Relaxed structures: Cmcm TlI(010) on F-43m InP(110)

4 cells of TlI(010) on 4 of InP(110), with [10-1] along [1-1-2]; the film is strained by +4.5% and −2.1% in the plane and −0.4% along its normal. The learned potential PET-MAD placed the film on the substrate, for up to three pairs of terminations. DFT then relaxed up to 6 Å on each side of the interface, with the rest of the substrate held and the rest of the film rigid, and the same atoms of each slab alone.

The interface (24 I, 44 In, 44 P and 24 Tl atoms), relaxed in r2SCAN+rVV10:
136
Lattice="4.162 5.886 0 -12.4861 5.886 0 0 0 53.76" pbc="T T F"
P -6.245 4.235 6.841
P -2.083 4.235 6.841
P 2.079 4.235 6.841
P -6.245 10.121 6.841
In -8.327 5.468 7.502
In -4.165 5.468 7.502
In -0.003 5.468 7.502
In -8.327 11.354 7.502
In -2.079 2.93 9.061
In -10.403 8.816 9.061
In -6.24 8.816 9.061
In -2.079 8.816 9.061
P 0.002 1.466 9.161
P -8.322 7.352 9.161
P -4.16 7.352 9.161
P 0.002 7.352 9.161
P -6.242 4.383 11.195
P -2.08 4.383 11.195
P 2.082 4.383 11.195
P -6.242 10.269 11.195
In -8.322 5.865 11.255
In -4.16 5.865 11.255
In 0.002 5.865 11.255
In -8.322 11.752 11.255
P 0 1.472 13.301
In -6.243 2.943 13.301
In -2.081 2.943 13.301
In 2.081 2.943 13.301
P -8.324 7.357 13.301
P -4.162 7.357 13.301
P 0 7.357 13.301
In -6.243 8.829 13.301
In 0 0 15.382
P -6.243 4.415 15.382
P -2.081 4.415 15.382
P 2.081 4.415 15.382
In -8.324 5.886 15.382
In -4.162 5.886 15.382
In 0 5.886 15.382
P -6.243 10.301 15.382
P 0 1.472 17.463
In -6.243 2.943 17.463
In -2.081 2.943 17.463
In 2.081 2.943 17.463
P -8.324 7.357 17.463
P -4.162 7.357 17.463
P 0 7.357 17.463
In -6.243 8.829 17.463
In 0 0 19.544
P -6.243 4.415 19.544
P -2.081 4.415 19.544
P 2.081 4.415 19.544
In -8.324 5.886 19.544
In -4.162 5.886 19.544
In 0 5.886 19.544
P -6.243 10.301 19.544
P 0 1.472 21.625
In -6.243 2.943 21.625
In -2.081 2.943 21.625
In 2.081 2.943 21.625
P -8.324 7.357 21.625
P -4.162 7.357 21.625
P 0 7.357 21.625
In -6.243 8.829 21.625
P -6.243 4.403 23.722
P -2.085 4.4 23.722
P 2.079 4.403 23.72
In -8.327 5.876 23.694
In -4.161 5.877 23.689
In -0.004 5.875 23.692
In 4.158 5.881 23.692
P -6.248 10.29 23.721
P -0.011 1.501 25.758
In -6.236 2.945 25.827
In 2.082 2.943 25.822
In -2.099 2.954 25.835
P -8.326 7.367 25.769
P -4.157 7.377 25.758
P -0.004 7.358 25.773
In -6.244 8.824 25.82
In -8.326 11.597 27.636
In -8.327 5.718 27.679
In -4.156 5.736 27.667
In -0.012 5.68 27.66
P -6.247 10.201 27.946
P -6.237 4.332 27.954
P -2.102 4.301 27.985
P 2.09 4.305 27.961
I 0.036 1.074 30.326
I -8.357 6.952 30.345
I -4.171 7.216 30.253
I -0.033 6.944 30.359
Tl -6.056 3.863 30.749
Tl -2.028 3.672 30.84
Tl 1.955 3.953 30.824
Tl -6.401 9.748 30.755
Tl -6.128 6.905 33.379
I -8.241 3.988 33.786
I -1.977 1.094 33.895
I -3.011 5.514 33.918
I -9.166 8.469 33.954
Tl -5.09 2.563 34.137
Tl -11.317 5.531 34.085
Tl 0.147 4.094 34.174
Tl -2.469 3.297 36.811
Tl 2.734 4.768 36.811
Tl -8.712 6.24 36.811
Tl -3.509 7.711 36.811
I 0.652 1.828 37.175
I -5.591 4.771 37.175
I -0.389 6.243 37.175
I -6.632 9.186 37.175
I -2.471 3.296 40.143
I 2.732 4.768 40.143
I -8.714 6.239 40.143
I -3.511 7.711 40.143
Tl 0.653 1.823 40.506
Tl -5.59 4.766 40.506
Tl -0.387 6.238 40.506
Tl -6.63 9.181 40.506
Tl -1.954 1.086 43.264
Tl -8.198 4.029 43.264
Tl -2.995 5.501 43.264
Tl -9.238 8.444 43.264
I -5.072 2.567 43.578
I 0.13 4.038 43.578
I -11.315 5.51 43.578
I -6.113 6.981 43.578
I -1.951 1.094 46.59
I -8.194 4.037 46.59
I -2.992 5.509 46.59
I -9.235 8.452 46.59
Tl -5.07 2.562 46.876
Tl 0.132 4.033 46.876
Tl -11.313 5.505 46.876
Tl -6.111 6.976 46.876

The strained slab of Cmcm TlI(010) alone (24 I and 24 Tl atoms), relaxed in r2SCAN+rVV10:
48
Lattice="4.162 5.886 0 -12.4861 5.886 0 0 0 30.24" pbc="T T F"
Tl -1.937 1.032 6.971
Tl -8.179 3.977 6.971
Tl -2.993 5.531 6.97
Tl -9.237 8.474 6.971
I -4.993 2.584 7.171
I 0.063 3.979 7.171
I -11.236 5.528 7.171
I -6.179 6.925 7.171
I -1.943 1.057 10.233
I -8.185 4.001 10.234
I -2.986 5.514 10.233
I -9.229 8.457 10.232
Tl -5.047 2.559 10.501
Tl 0.118 4.011 10.501
Tl -11.29 5.502 10.501
Tl -6.124 6.956 10.501
Tl -2.462 3.283 13.271
Tl 2.741 4.754 13.271
Tl -8.705 6.226 13.271
Tl -3.502 7.697 13.271
I 0.659 1.814 13.635
I -5.584 4.757 13.635
I -0.382 6.229 13.635
I -6.625 9.171 13.635
I -2.464 3.282 16.602
I 2.738 4.754 16.602
I -8.707 6.225 16.602
I -3.505 7.697 16.602
Tl 0.66 1.809 16.966
Tl -5.583 4.752 16.966
Tl -0.38 6.224 16.966
Tl -6.624 9.167 16.966
Tl -1.948 1.072 19.724
Tl -8.191 4.015 19.724
Tl -2.988 5.487 19.724
Tl -9.231 8.43 19.724
I -5.066 2.553 20.038
I 0.137 4.024 20.038
I -11.309 5.495 20.038
I -6.106 6.967 20.038
I -1.944 1.08 23.049
I -8.187 4.023 23.049
I -2.985 5.495 23.049
I -9.228 8.438 23.049
Tl -5.064 2.547 23.336
Tl 0.139 4.019 23.336
Tl -11.307 5.49 23.336
Tl -6.104 6.962 23.336
